Cubic Mg4MnN4 from first principles

This crystal was derived from Mg4ReN4 (P-43m; itself a randomly generated crystal) by replacing Re by Mn.

VASP relaxed the cell in PBEsol, with PBE PAW potentials (N, Mg, Mn_pv), a 520 eV cutoff, Gaussian smearing of 0.1 eV. A copy was also relaxed with the machine-learned potential PET-OMat-S.

Computing times, on virtual CPUs of a shared server
Method | k-points | One run
PBEsol (VASP) | 7×7×7 | 95 s on 1 CPU
r2SCAN (VASP) | 7×7×7 | 4.1 min on 1 CPU
PET-OMat-S | n/a | under 1 s on 1 CPU
One run is the wall time to compute the 9-atom cell from scratch, at fixed geometry with those k-points, plus any analysis of its bands, orbitals and charges, which differs between methods.

A machine-learned potential finds that this structure, once disturbed, distorts and gains at least 355 meV per atom. In a related crystal, the spin moment per atom still moved on a denser k-mesh. The formation energy's elemental references include antiferromagnetic fcc Mn. Bulk Mg4MnN4 was computed with parallel spins. At its relaxed geometry under PBEsol, one antiparallel start ends within 15 meV per magnetic atom, so the true order is left open.

The crystal is cubic (P-43m). Its primitive cell in JSON:
{"lattice_angstrom": [[-4.7851, 0.0, 0.0], [0.0, -4.7851, 0.0], [0.0, 0.0, 4.7851]], "species": ["N", "N", "N", "N", "Mg", "Mg", "Mg", "Mg", "Mn"], "fractional": [[0.7424, 0.7424, 0.2576], [0.2576, 0.2576, 0.2576], [0.7424, 0.2576, 0.7424], [0.2576, 0.7424, 0.7424], [0.5, 0.0, 0.0], [0.0, 0.5, 0.0], [0.0, 0.0, 0.0], [0.0, 0.0, 0.5], [0.5, 0.5, 0.5]]}

Property | Method and value
Formation energy (eV/atom) | PBEsol gives −0.164, PET-OMat-S gives −0.143
Spin moment per atom (μB) | PBEsol gives 0.33
Volume per atom (Å³) | PBEsol gives 12.17, PET-OMat-S gives 12.52
Bulk modulus (GPa) | PET-OMat-S gives 114

It has no band gap in PBEsol, and the states at the Fermi level are mainly Mn d and N p.

At 0 K, PET-OMat-S finds it unstable, with imaginary vibration in a supercell of 72 atoms (down to 115i cm⁻¹).